Relaxed point defects in SnW2O8 (P2/c)

Each is one defect in a periodic cell, named by the atoms that it adds and removes. Nearby atoms may have rearranged, and its site needn't be the most stable one. Unless it was free, the lattice is the bulk crystal's, which may come from another functional.

One O vacancy (O63Sn8W16, charge +2), loosely relaxed in r2SCAN:
87
Lattice="0.0773 5.8191 9.4113 -0.0773 5.8191 -9.4113 -9.8876 5.8191 -0.0049" pbc="T T T"
Sn -1.266 6.799 -7.06
O -0.63 5.249 -5.859
O -2.994 6.686 -5.914
O -7.867 12.498 -5.912
O -5.478 8.061 -5.824
O -5.575 11.036 -5.848
O -7.796 9.415 -5.746
O -0.393 8.11 -5.624
O -2.685 9.068 -5.334
W -1.33 3.958 -4.847
W -3.975 7.718 -4.835
W -6.36 9.825 -4.801
W -8.562 13.463 -4.569
O -4.608 9.306 -3.753
O -7.145 8.126 -3.702
O -9.557 9.327 -3.701
O -2.047 4.945 -3.5
O -4.234 6.564 -3.529
O -7.036 10.803 -3.475
O -9.335 12.226 -3.545
O -1.97 10.627 -3.432
Sn -3.732 10.666 -2.357
Sn -3.695 4.822 -2.337
Sn -8.731 10.651 -2.32
O -5.428 10.703 -1.266
O -5.384 4.911 -1.222
O -0.508 4.915 -1.182
O -3.038 6.401 -1.167
O -0.442 10.768 -1.229
O -8.04 12.233 -1.172
O -3.067 12.215 -1.155
O -7.975 6.442 -1.142
O -5.238 8.079 -1.076
O -0.313 8.132 -1.101
O -2.847 9.323 -1.052
O -5.226 13.916 -1.056
O -0.321 2.271 -1.017
O -2.852 3.499 -0.963
O -7.82 9.313 -1.024
O -7.787 15.161 -1.004
W -3.756 7.69 -0.168
W -8.742 13.538 -0.186
W -8.727 7.709 -0.129
W -3.775 13.495 -0.131
W -6.103 3.937 0.139
W -6.118 9.707 0.09
W -1.186 9.802 0.113
W -1.2 3.944 0.184
O -7.021 8.108 0.985
O -2.105 8.161 0.959
O -4.648 9.36 1.015
O -7.062 13.943 0.96
O -9.617 15.187 1.021
O -2.116 2.31 1.057
O -4.652 3.514 1.068
O -9.603 9.348 1.069
O -6.917 10.963 1.09
O -1.884 11.075 1.149
O -6.791 5.225 1.157
O -1.887 5.235 1.203
O -9.399 6.724 1.242
O -4.445 6.726 1.204
O -4.53 12.518 1.207
O -9.444 12.568 1.187
Sn -6.299 12.511 2.207
Sn -6.121 6.799 2.333
Sn -1.235 6.874 2.308
O -0.555 5.246 3.51
O -2.864 6.726 3.501
O -5.531 11.095 3.534
O -7.881 12.56 3.467
O -2.711 9.354 3.644
O -5.268 8.134 3.703
O -0.343 8.131 3.718
O -7.669 9.333 3.669
W -1.03 3.995 4.637
W -6.186 9.771 4.551
W -3.595 7.707 4.84
W -8.572 13.521 4.834
O -9.412 9.348 5.734
O -4.509 9.373 5.676
O -4.268 6.388 5.843
O -7.041 8.089 5.763
O -2.144 8.133 5.768
O -9.237 12.209 5.846
O -6.891 10.743 5.907
Sn -8.524 10.712 7.111

One O vacancy (O63Sn8W16, charge +1, atomic moments summing to 0.9 μB), loosely relaxed in r2SCAN:
87
Lattice="0.0773 5.8191 9.4113 -0.0773 5.8191 -9.4113 -9.8876 5.8191 -0.0049" pbc="T T T"
Sn -1.254 6.792 -7.064
O -0.594 5.22 -5.874
O -2.872 6.658 -5.87
O -5.576 11.074 -5.859
O -7.885 12.527 -5.908
O -5.463 8.147 -5.764
O -7.784 9.404 -5.739
O -0.397 8.105 -5.64
O -2.722 9.156 -5.551
W -1.325 3.956 -4.853
W -3.905 7.642 -4.763
W -6.323 9.827 -4.827
W -8.584 13.487 -4.553
O -4.631 9.325 -3.758
O -7.164 8.124 -3.67
O -9.559 9.328 -3.7
O -2.037 4.93 -3.494
O -4.304 6.464 -3.503
O -2.011 10.574 -3.46
O -7.02 10.782 -3.47
O -9.335 12.229 -3.537
Sn -3.755 10.631 -2.377
Sn -3.704 4.822 -2.343
Sn -8.706 10.648 -2.334
O -5.39 4.906 -1.217
O -0.486 4.91 -1.189
O -7.992 6.425 -1.159
O -3.045 6.399 -1.155
O -5.428 10.719 -1.24
O -0.456 10.756 -1.234
O -8.03 12.23 -1.166
O -3.087 12.198 -1.164
O -5.245 8.093 -1.065
O -0.305 8.121 -1.094
O -0.306 2.274 -1.034
O -2.852 3.496 -0.975
O -7.813 9.326 -1.002
O -2.854 9.319 -1.039
O -5.231 13.912 -1.048
O -7.794 15.163 -1.005
W -3.767 7.692 -0.164
W -8.731 13.533 -0.177
W -8.716 7.702 -0.145
W -3.769 13.49 -0.138
W -6.11 3.943 0.144
W -6.122 9.742 0.122
W -1.188 9.788 0.113
W -1.194 3.941 0.172
O -2.099 2.297 1.023
O -7.029 8.123 0.99
O -2.105 8.153 0.966
O -4.648 9.363 1.031
O -7.056 13.95 0.97
O -9.614 15.184 1.021
O -4.651 3.525 1.061
O -9.606 9.343 1.068
O -6.867 11.018 1.131
O -1.878 11.066 1.143
O -6.801 5.235 1.156
O -1.884 5.234 1.186
O -9.395 6.718 1.225
O -4.463 6.731 1.208
O -4.501 12.539 1.23
O -9.441 12.566 1.19
Sn -6.141 6.815 2.338
Sn -1.232 6.866 2.317
Sn -6.241 12.585 2.28
O -0.543 5.263 3.499
O -2.872 6.722 3.497
O -5.518 11.089 3.543
O -7.869 12.562 3.477
O -2.714 9.351 3.648
O -5.276 8.138 3.706
O -0.346 8.13 3.716
O -7.667 9.345 3.668
W -1.115 3.976 4.553
W -6.187 9.776 4.555
W -3.598 7.704 4.843
W -8.564 13.525 4.846
O -9.452 9.337 5.706
O -4.514 9.353 5.685
O -4.276 6.392 5.848
O -7.057 8.106 5.775
O -2.143 8.117 5.767
O -9.252 12.215 5.85
O -6.902 10.744 5.911
Sn -8.561 10.683 7.075

One W vacancy (O64Sn8W15, charge -6), loosely relaxed in r2SCAN:
87
Lattice="0.0773 5.8191 9.4113 -0.0773 5.8191 -9.4113 -9.8876 5.8191 -0.0049" pbc="T T T"
Sn -1.319 6.841 -7.144
O -0.636 5.245 -5.918
O -2.938 6.714 -5.905
O -5.573 10.974 -5.86
O -7.773 9.325 -5.813
O -2.775 9.319 -5.752
O -5.372 8.044 -5.718
O -0.393 8.129 -5.714
W -1.318 3.969 -4.866
W -6.277 9.686 -4.912
W -3.678 7.704 -4.57
W -8.58 13.546 -4.641
O -9.519 9.377 -3.772
O -7.196 8.092 -3.683
O -2.2 8.103 -3.655
O -4.595 9.319 -3.748
O -9.259 12.227 -3.65
O -2.045 4.971 -3.565
O -6.944 10.726 -3.557
O -4.334 6.455 -3.469
Sn -3.805 10.614 -2.3
Sn -8.548 10.72 -2.348
Sn -3.681 4.919 -2.234
O -0.382 4.904 -1.365
O -2.897 3.263 -1.156
O -5.448 4.917 -1.22
O -0.456 10.707 -1.197
O -5.395 10.919 -1.178
O -3.02 12.194 -1.17
O -8.07 12.358 -1.209
O -0.431 2.336 -1.102
O -8.125 6.549 -1.142
O -0.379 8.076 -1.071
O -5.315 8.304 -1.052
O -7.835 9.355 -1.07
O -2.76 9.447 -1.07
O -7.757 15.146 -1.054
O -5.286 13.846 -1.03
O -2.591 5.622 -0.777
W -3.793 13.427 -0.153
W -1.413 4.104 -0.087
W -8.828 7.918 -0.136
W -8.807 13.592 -0.088
W -6.135 3.924 0.134
W -5.874 9.522 0.064
W -1.345 9.658 0.114
O -2.165 2.34 0.95
O -9.712 9.451 0.862
O -9.512 15.167 0.91
O -4.642 3.504 1.01
O -7.13 8.179 1.018
O -6.896 11.001 1.038
O -7.054 13.935 1.005
O -1.87 11.053 1.147
O -6.887 5.155 1.159
O -9.441 6.82 1.231
O -1.963 8.245 1.163
O -9.481 12.51 1.209
O -4.374 6.607 1.332
O -4.651 9.533 1.281
O -4.435 12.506 1.279
O -1.846 5.028 1.418
Sn -6.008 6.851 2.191
Sn -6.24 12.422 2.201
Sn -1.343 6.756 2.296
O -7.686 6.801 3.457
O -7.848 12.522 3.49
O -0.554 5.267 3.626
O -2.886 6.712 3.614
O -5.482 11.08 3.634
O -0.366 8.099 3.701
O -7.641 9.414 3.683
O -2.734 9.356 3.67
O -5.26 8.181 3.837
W -1.24 3.956 4.604
W -6.177 9.788 4.64
W -8.595 13.511 4.808
W -3.606 7.745 4.902
O -9.459 9.36 5.69
O -7.084 8.144 5.776
O -2.104 8.172 5.779
O -4.494 9.422 5.792
O -2.039 4.915 5.903
O -4.3 6.456 5.916
O -9.288 12.243 5.855
O -6.95 10.776 5.963
Sn -8.609 10.732 7.159

One W vacancy (O64Sn8W15, charge -5, atomic moments summing to 0.8 μB), loosely relaxed in r2SCAN:
87
Lattice="0.0773 5.8191 9.4113 -0.0773 5.8191 -9.4113 -9.8876 5.8191 -0.0049" pbc="T T T"
Sn -1.344 6.839 -7.137
O -0.639 5.254 -5.914
O -2.955 6.723 -5.902
O -5.576 11.034 -5.919
O -2.78 9.343 -5.764
O -7.754 9.358 -5.811
O -5.369 8.082 -5.728
O -0.412 8.128 -5.706
W -1.309 3.971 -4.869
W -6.26 9.738 -4.926
W -3.693 7.714 -4.568
W -8.615 13.556 -4.591
O -9.504 9.389 -3.763
O -4.591 9.35 -3.765
O -7.16 8.13 -3.687
O -2.214 8.121 -3.66
O -2.04 4.962 -3.562
O -6.937 10.75 -3.559
O -9.293 12.237 -3.605
O -4.345 6.459 -3.475
Sn -3.681 4.908 -2.262
Sn -3.757 10.613 -2.31
Sn -8.554 10.725 -2.339
O -0.386 4.921 -1.342
O -2.894 3.265 -1.165
O -5.441 4.911 -1.235
O -0.463 10.688 -1.196
O -3.013 12.196 -1.174
O -8.034 12.348 -1.194
O -0.45 2.344 -1.133
O -8.14 6.546 -1.14
O -0.367 8.053 -1.064
O -5.404 8.232 -1.134
O -5.333 10.849 -1.143
O -7.84 9.359 -1.042
O -2.77 9.427 -1.045
O -5.286 13.851 -1.017
O -7.753 15.158 -1.046
O -2.633 5.621 -0.774
W -3.78 13.43 -0.157
W -1.432 4.124 -0.079
W -8.882 7.897 -0.141
W -8.787 13.598 -0.097
W -5.918 9.44 0.004
W -6.122 3.928 0.126
W -1.341 9.648 0.127
O -9.739 9.44 0.866
O -9.503 15.165 0.911
O -2.172 2.354 0.951
O -4.619 3.539 0.997
O -7.196 8.141 1.013
O -7.031 13.952 1.012
O -6.769 10.949 1.064
O -6.804 5.214 1.153
O -9.484 6.792 1.214
O -1.937 8.224 1.176
O -1.887 11.036 1.157
O -9.414 12.504 1.218
O -4.439 6.914 1.294
O -4.763 9.137 1.304
O -4.418 12.515 1.281
O -1.848 5.079 1.413
Sn -6.223 12.435 2.204
Sn -1.247 6.768 2.324
Sn -6.133 6.907 2.264
O -7.766 6.773 3.49
O -7.821 12.543 3.496
O -0.516 5.263 3.626
O -2.868 6.715 3.576
O -5.477 11.072 3.634
O -0.333 8.115 3.71
O -7.639 9.391 3.685
O -2.724 9.355 3.666
O -5.289 8.14 3.844
W -1.241 3.956 4.584
W -6.18 9.785 4.638
W -8.561 13.531 4.821
W -3.59 7.727 4.883
O -9.462 9.362 5.699
O -7.097 8.134 5.792
O -2.101 8.151 5.767
O -4.493 9.401 5.767
O -2.008 4.924 5.898
O -4.28 6.438 5.901
O -9.261 12.262 5.857
O -6.952 10.767 5.96
Sn -8.616 10.735 7.157

One Sn vacancy (O64Sn7W16, charge -4), loosely relaxed in r2SCAN:
87
Lattice="0.0773 5.8191 9.4113 -0.0773 5.8191 -9.4113 -9.8876 5.8191 -0.0049" pbc="T T T"
O -0.55 5.127 -5.865
O -3.052 6.625 -5.861
O -5.579 11.052 -5.868
O -7.901 12.55 -5.92
O -7.722 9.338 -5.752
O -2.846 9.351 -5.755
O -5.367 8.122 -5.692
O -0.338 8.225 -5.6
W -1.309 3.966 -4.888
W -6.258 9.776 -4.818
W -3.663 7.629 -4.626
W -8.687 13.526 -4.603
O -2.191 8.109 -3.685
O -9.538 9.323 -3.709
O -4.638 9.378 -3.699
O -7.159 8.117 -3.645
O -2.047 4.962 -3.536
O -4.422 6.432 -3.486
O -7.023 10.758 -3.502
O -9.331 12.238 -3.543
Sn -3.712 4.854 -2.395
Sn -3.694 10.663 -2.383
Sn -8.7 10.664 -2.335
O -5.395 4.942 -1.216
O -0.485 4.909 -1.229
O -7.972 6.433 -1.233
O -3.067 6.424 -1.157
O -5.372 10.757 -1.217
O -0.459 10.782 -1.175
O -3.063 12.238 -1.174
O -2.875 3.554 -1.08
O -5.235 8.117 -1.072
O -0.269 8.064 -1.088
O -7.998 12.236 -1.148
O -0.317 2.288 -1.027
O -2.856 9.325 -1.008
O -7.757 9.378 -1.018
O -5.217 13.979 -1.028
O -7.782 15.153 -0.982
W -8.732 7.628 -0.091
W -3.765 7.71 -0.149
W -8.723 13.533 -0.134
W -3.707 13.526 -0.114
W -6.083 3.927 0.119
W -6.136 9.775 0.1
W -1.162 3.872 0.155
W -1.197 9.787 0.176
O -2.168 2.406 0.888
O -7.027 8.122 0.974
O -2.098 8.08 0.986
O -4.671 9.338 1.034
O -9.549 9.351 1.038
O -7.017 13.939 1.006
O -4.636 3.55 1.078
O -1.852 5.209 1.15
O -9.34 6.622 1.143
O -9.583 15.12 1.056
O -6.79 5.217 1.152
O -4.491 6.719 1.199
O -1.957 10.946 1.153
O -6.815 11.052 1.15
O -9.416 12.518 1.214
O -4.492 12.55 1.203
Sn -6.17 6.805 2.339
Sn -1.214 6.771 2.35
Sn -6.145 12.624 2.355
O -0.578 5.208 3.548
O -2.899 6.698 3.482
O -5.526 11.036 3.542
O -7.824 12.537 3.495
O -2.733 9.299 3.638
O -7.681 9.37 3.617
O -5.299 8.12 3.688
O -0.331 8.08 3.713
W -1.268 3.873 4.544
W -6.234 9.747 4.575
W -3.593 7.713 4.829
W -8.55 13.529 4.843
O -7.1 8.161 5.723
O -4.535 9.333 5.676
O -4.319 6.416 5.842
O -2.161 8.064 5.789
O -9.443 9.372 5.774
O -1.944 4.911 5.928
O -6.923 10.761 5.909
O -9.25 12.242 5.85
Sn -8.605 10.674 7.089

One Sn vacancy (O64Sn7W16, charge -3, atomic moments summing to 0.8 μB), loosely relaxed in r2SCAN:
87
Lattice="0.0773 5.8191 9.4113 -0.0773 5.8191 -9.4113 -9.8876 5.8191 -0.0049" pbc="T T T"
O -0.56 5.146 -5.861
O -3.037 6.615 -5.866
O -5.57 11.046 -5.863
O -7.903 12.549 -5.933
O -7.716 9.34 -5.751
O -2.832 9.337 -5.756
O -5.362 8.113 -5.699
O -0.348 8.215 -5.604
W -1.31 3.975 -4.884
W -6.256 9.773 -4.814
W -3.688 7.63 -4.64
W -8.681 13.52 -4.604
O -2.171 8.077 -3.702
O -9.535 9.326 -3.702
O -4.619 9.365 -3.701
O -7.155 8.118 -3.645
O -2.051 4.97 -3.531
O -4.413 6.438 -3.495
O -7.011 10.759 -3.498
O -9.33 12.234 -3.546
Sn -3.712 4.847 -2.388
Sn -3.701 10.667 -2.378
Sn -8.693 10.668 -2.34
O -5.395 4.938 -1.217
O -0.483 4.874 -1.23
O -7.982 6.44 -1.222
O -3.069 6.423 -1.164
O -5.385 10.758 -1.22
O -0.456 10.79 -1.181
O -3.064 12.234 -1.172
O -2.872 3.549 -1.066
O -5.24 8.118 -1.071
O -0.271 8.074 -1.092
O -8.007 12.233 -1.149
O -0.336 2.258 -1.01
O -2.858 9.326 -1.015
O -7.775 9.365 -1.016
O -5.216 13.971 -1.026
O -7.782 15.158 -0.983
W -3.766 7.71 -0.153
W -8.706 7.631 -0.077
W -8.727 13.536 -0.139
W -3.713 13.52 -0.114
W -6.085 3.932 0.124
W -6.137 9.773 0.097
W -1.183 3.891 0.175
W -1.197 9.794 0.172
O -2.158 2.396 0.891
O -7.032 8.113 0.982
O -2.103 8.093 0.98
O -9.562 9.339 1.037
O -4.677 9.34 1.033
O -7.022 13.942 1.002
O -4.637 3.549 1.076
O -9.355 6.618 1.148
O -6.823 11.046 1.146
O -1.946 10.965 1.149
O -9.588 15.128 1.054
O -6.792 5.226 1.152
O -1.86 5.226 1.161
O -4.487 6.72 1.197
O -9.422 12.526 1.21
O -4.489 12.55 1.217
Sn -6.153 6.799 2.35
Sn -6.162 12.619 2.345
Sn -1.214 6.804 2.35
O -0.569 5.225 3.536
O -2.894 6.706 3.485
O -5.525 11.045 3.542
O -7.828 12.538 3.497
O -2.728 9.308 3.639
O -7.68 9.369 3.618
O -5.295 8.123 3.693
O -0.326 8.093 3.72
W -1.247 3.891 4.523
W -6.231 9.752 4.571
W -3.59 7.716 4.834
W -8.55 13.528 4.847
O -7.102 8.153 5.722
O -4.535 9.339 5.677
O -4.31 6.413 5.843
O -2.158 8.074 5.793
O -9.446 9.368 5.76
O -1.947 4.875 5.927
O -6.923 10.758 5.911
O -9.248 12.242 5.858
Sn -8.606 10.665 7.082

One interstitial O atom (O65Sn8W16, charge -2), loosely relaxed in r2SCAN:
89
Lattice="0.0773 5.8191 9.4113 -0.0773 5.8191 -9.4113 -9.8876 5.8191 -0.0049" pbc="T T T"
Sn -1.327 6.826 -7.03
O -5.628 11.078 -5.974
O -3.011 6.692 -5.927
O -0.672 5.214 -5.834
O -5.41 8.089 -5.794
O -7.801 9.328 -5.819
O -2.756 9.295 -5.787
O -0.419 8.096 -5.657
W -6.296 9.778 -4.974
W -1.356 3.92 -4.816
W -3.742 7.701 -4.598
W -8.593 13.488 -4.611
O -4.617 9.384 -3.922
O -7.157 8.098 -3.711
O -9.551 9.313 -3.717
O -4.442 6.423 -3.564
O -2.284 8.07 -3.648
O -6.981 10.712 -3.566
O -9.28 12.188 -3.588
O -2.077 4.935 -3.485
O -2.166 10.649 -3.441
Sn -8.632 10.623 -2.371
Sn -3.753 4.869 -2.346
Sn -3.888 10.514 -2.253
O -4.806 8.769 -1.467
O -5.426 4.9 -1.215
O -0.455 4.915 -1.236
O -3.168 6.465 -1.15
O -0.405 10.774 -1.169
O -8.05 12.203 -1.162
O -3.08 12.172 -1.165
O -8.041 6.422 -1.091
O -5.553 10.996 -1.118
O -5.233 13.914 -1.061
O -0.308 2.311 -1.007
O -2.874 3.517 -1.009
O -0.266 8.127 -1.041
O -7.787 9.286 -1.045
O -7.782 15.127 -0.997
O -2.655 9.339 -0.912
W -3.762 13.473 -0.162
W -8.724 7.72 -0.063
W -3.76 7.79 -0.094
W -8.718 13.484 -0.116
O -5.675 7.493 0.024
W -6.119 3.911 0.137
W -1.203 3.945 0.106
W -6.042 9.633 0.056
W -1.106 9.801 0.192
O -2.119 2.296 0.978
O -4.646 3.518 1.045
O -2.021 8.141 1.014
O -4.545 9.463 1.045
O -7.026 13.897 0.979
O -6.8 5.215 1.143
O -1.889 5.226 1.144
O -9.678 9.359 1.088
O -6.774 10.927 1.145
O -9.515 15.145 1.078
O -9.477 6.698 1.244
O -7.36 8.346 1.248
O -1.863 11.056 1.212
O -9.463 12.516 1.225
O -4.459 12.524 1.205
O -4.056 6.808 1.487
Sn -6.036 6.908 2.124
Sn -6.18 12.508 2.284
Sn -1.292 6.778 2.37
O -7.734 6.774 3.462
O -7.851 12.506 3.467
O -0.592 5.222 3.602
O -5.49 11.026 3.564
O -2.847 6.649 3.669
O -5.277 8.125 3.729
O -0.372 8.093 3.732
O -2.733 9.304 3.677
O -7.704 9.394 3.702
W -1.276 3.931 4.632
W -6.205 9.743 4.577
W -8.553 13.492 4.815
W -3.642 7.663 4.929
O -9.479 9.326 5.72
O -4.54 9.339 5.738
O -7.079 8.114 5.766
O -2.177 8.133 5.836
O -4.341 6.383 5.935
O -6.894 10.745 5.943
O -9.232 12.216 5.87
Sn -8.566 10.653 7.077

One interstitial W atom (O64Sn8W17, charge +6), loosely relaxed in r2SCAN:
89
Lattice="0.0773 5.8191 9.4113 -0.0773 5.8191 -9.4113 -9.8876 5.8191 -0.0049" pbc="T T T"
Sn -1.28 6.764 -7.065
O -7.966 12.588 -5.954
O -2.955 6.76 -5.899
O -5.612 11.053 -5.857
O -0.641 5.22 -5.842
O -7.685 9.21 -5.768
O -2.781 9.439 -5.797
O -5.302 8.141 -5.668
O -0.42 8.129 -5.724
W -1.348 3.918 -4.855
W -6.262 9.773 -4.821
W -3.682 7.721 -4.569
W -8.738 13.449 -4.584
O -7.145 8.025 -3.655
O -2.159 8.215 -3.693
O -9.543 9.266 -3.696
O -4.586 9.375 -3.707
O -2.054 4.875 -3.48
O -4.372 6.461 -3.54
O -7.039 10.706 -3.496
O -9.339 12.2 -3.499
Sn -3.729 4.91 -2.358
Sn -3.728 10.724 -2.357
Sn -8.681 10.618 -2.33
O -5.404 4.876 -1.235
O -0.478 4.924 -1.16
O -8.006 6.383 -1.219
O -3.083 6.459 -1.174
O -0.419 10.705 -1.22
O -5.427 10.82 -1.193
O -3.029 12.249 -1.153
O -0.311 8.025 -1.059
O -8.044 12.183 -1.096
O -5.221 13.879 -1.052
O -2.878 3.563 -0.99
O -5.296 8.215 -1.022
O -7.801 9.34 -0.955
O -2.869 9.374 -1.007
O -7.8 15.087 -1.023
O -0.252 2.413 -0.851
W -8.711 13.546 -0.176
W -8.606 7.632 -0.135
W -3.772 7.72 -0.146
W -3.784 13.477 -0.113
W -1.339 3.924 0.045
W -6.107 3.919 0.141
W -6.063 9.731 0.061
W -1.193 9.772 0.106
O -2.061 2.322 1.018
O -7.035 8.129 1.008
O -2.151 8.139 0.952
O -7.036 13.922 1.002
O -9.657 15.029 1.048
O -4.65 3.491 1.061
O -6.814 5.22 1.127
O -4.674 9.44 1.082
O -1.844 11.052 1.142
O -1.847 5.206 1.167
O -9.378 6.769 1.235
O -4.498 6.761 1.185
O -9.493 9.602 1.236
O -4.492 12.443 1.199
O -7.049 10.999 1.263
O -9.391 12.367 1.292
Sn -6.175 6.765 2.35
Sn -1.298 6.911 2.315
W -8.632 10.736 2.344
Sn -6.079 12.73 2.381
O -0.328 5.179 3.432
O -7.874 12.368 3.398
O -2.885 6.624 3.498
O -7.768 9.605 3.454
O -5.531 11.026 3.53
O -2.728 9.309 3.634
O -5.318 8.141 3.678
O -0.342 8.103 3.694
W -1.315 3.913 4.635
W -6.041 9.744 4.651
W -3.594 7.657 4.809
W -8.553 13.546 4.867
O -7.128 8.232 5.548
O -9.465 9.34 5.646
O -2.158 8.06 5.748
O -4.501 9.381 5.687
O -4.349 6.43 5.85
O -9.221 12.182 5.786
O -1.952 5.002 5.889
O -6.901 10.743 5.857
Sn -8.585 10.619 7.021

One interstitial W atom (O64Sn8W17, charge +5, atomic moments summing to 1 μB), loosely relaxed in r2SCAN:
89
Lattice="0.0773 5.8191 9.4113 -0.0773 5.8191 -9.4113 -9.8876 5.8191 -0.0049" pbc="T T T"
Sn -1.282 6.779 -7.064
O -7.955 12.606 -5.951
O -0.642 5.221 -5.85
O -2.957 6.751 -5.902
O -5.613 11.053 -5.86
O -7.689 9.214 -5.774
O -2.809 9.416 -5.777
O -5.308 8.135 -5.671
O -0.423 8.136 -5.722
W -1.35 3.921 -4.861
W -6.261 9.766 -4.828
W -3.679 7.711 -4.563
W -8.723 13.476 -4.58
O -7.15 8.026 -3.662
O -2.168 8.19 -3.685
O -9.539 9.27 -3.705
O -4.595 9.364 -3.703
O -2.056 4.878 -3.489
O -4.375 6.448 -3.537
O -7.037 10.703 -3.503
O -9.329 12.212 -3.51
Sn -3.733 4.888 -2.362
Sn -3.728 10.709 -2.358
Sn -8.682 10.623 -2.339
O -5.403 4.877 -1.225
O -0.491 4.939 -1.195
O -8.011 6.391 -1.209
O -3.083 6.443 -1.18
O -0.417 10.702 -1.214
O -5.415 10.816 -1.192
O -3.024 12.245 -1.162
O -0.307 8.024 -1.054
O -8.044 12.178 -1.088
O -2.871 3.552 -0.994
O -5.288 8.188 -1.031
O -7.786 9.343 -0.972
O -2.859 9.363 -1.014
O -5.218 13.884 -1.049
O -7.803 15.089 -1.012
O -0.252 2.408 -0.889
W -3.775 7.709 -0.154
W -8.713 13.539 -0.163
W -8.615 7.656 -0.141
W -3.768 13.483 -0.127
W -6.107 3.92 0.148
W -1.311 3.946 0.05
W -6.055 9.736 0.077
W -1.194 9.766 0.112
O -2.06 2.327 1.008
O -7.031 8.134 1.006
O -2.146 8.132 0.953
O -7.034 13.918 1.001
O -4.65 3.49 1.067
O -6.812 5.221 1.138
O -1.876 5.224 1.141
O -4.639 9.415 1.058
O -1.84 11.053 1.144
O -9.653 15.033 1.053
O -4.496 6.749 1.186
O -9.385 6.789 1.231
O -9.511 9.624 1.168
O -4.465 12.454 1.196
O -6.966 10.957 1.275
O -9.407 12.376 1.298
Sn -1.314 6.894 2.332
W -8.636 10.751 2.34
Sn -6.169 6.78 2.351
Sn -6.066 12.713 2.368
O -0.406 5.149 3.428
O -7.865 12.373 3.391
O -2.913 6.636 3.502
O -7.753 9.616 3.528
O -2.726 9.311 3.628
O -5.505 11.05 3.554
O -5.315 8.145 3.688
O -0.344 8.102 3.698
W -1.319 3.919 4.62
W -6.08 9.767 4.636
W -3.613 7.667 4.825
W -8.554 13.539 4.855
O -7.124 8.224 5.59
O -2.161 8.068 5.746
O -9.48 9.342 5.664
O -4.513 9.37 5.684
O -9.222 12.181 5.783
O -1.962 4.996 5.889
O -4.353 6.426 5.861
O -6.886 10.761 5.895
Sn -8.581 10.622 7.028

One interstitial Sn atom (O64Sn9W16, charge +4), loosely relaxed in r2SCAN:
89
Lattice="0.0773 5.8191 9.4113 -0.0773 5.8191 -9.4113 -9.8876 5.8191 -0.0049" pbc="T T T"
Sn -1.27 6.781 -7.072
O -0.631 5.219 -5.86
O -2.944 6.732 -5.91
O -5.586 11.04 -5.875
O -7.931 12.546 -5.94
O -7.677 9.223 -5.781
O -2.795 9.389 -5.77
O -5.299 8.12 -5.678
O -0.401 8.141 -5.728
W -1.335 3.918 -4.87
W -6.242 9.76 -4.841
W -3.663 7.688 -4.563
W -8.664 13.484 -4.586
O -7.136 8.037 -3.66
O -2.16 8.16 -3.683
O -9.523 9.277 -3.721
O -4.582 9.342 -3.711
O -2.045 4.874 -3.499
O -4.359 6.416 -3.545
O -7.013 10.704 -3.515
O -9.311 12.217 -3.531
Sn -3.718 4.845 -2.364
Sn -8.67 10.629 -2.358
Sn -3.715 10.68 -2.365
O -5.392 4.87 -1.232
O -0.477 4.913 -1.213
O -8.008 6.398 -1.199
O -3.074 6.414 -1.18
O -0.421 10.704 -1.213
O -5.406 10.781 -1.21
O -3.021 12.219 -1.171
O -0.296 8.036 -1.073
O -8.035 12.185 -1.108
O -5.209 13.882 -1.056
O -0.268 2.347 -0.965
O -2.847 3.52 -0.994
O -5.272 8.16 -1.044
O -7.779 9.337 -0.994
O -2.849 9.341 -1.018
O -7.797 15.096 -1.011
W -3.77 7.687 -0.163
W -8.71 13.535 -0.173
W -8.655 7.666 -0.143
W -3.75 13.475 -0.145
W -6.096 3.916 0.144
W -1.251 3.927 0.07
W -6.062 9.73 0.076
W -1.192 9.76 0.111
O -2.133 8.118 0.948
O -2.067 2.3 0.994
O -7.031 8.142 1.003
O -4.635 9.389 1.041
O -7.025 13.918 0.991
O -9.645 15.038 1.046
O -4.639 3.49 1.06
O -6.799 5.217 1.133
O -1.834 5.208 1.144
O -9.538 9.423 1.104
O -1.847 11.037 1.148
O -9.389 6.726 1.209
O -4.488 6.732 1.184
O -6.91 11.002 1.23
O -4.45 12.461 1.192
O -9.416 12.394 1.263
Sn -6.163 6.782 2.345
Sn -1.295 6.887 2.331
Sn -8.622 10.728 2.337
Sn -6.057 12.705 2.352
O -7.826 12.394 3.415
O -0.443 5.182 3.453
O -2.902 6.641 3.492
O -5.518 11.028 3.538
O -2.711 9.307 3.621
O -7.7 9.425 3.571
O -5.287 8.12 3.69
O -0.329 8.099 3.692
W -1.291 3.91 4.605
W -6.104 9.747 4.611
W -3.603 7.657 4.826
W -8.534 13.534 4.85
O -7.085 8.166 5.649
O -2.146 8.066 5.74
O -9.461 9.339 5.672
O -4.507 9.34 5.674
O -9.207 12.187 5.79
O -1.948 4.96 5.894
O -4.33 6.401 5.855
O -6.879 10.733 5.893
Sn -8.571 10.63 7.038
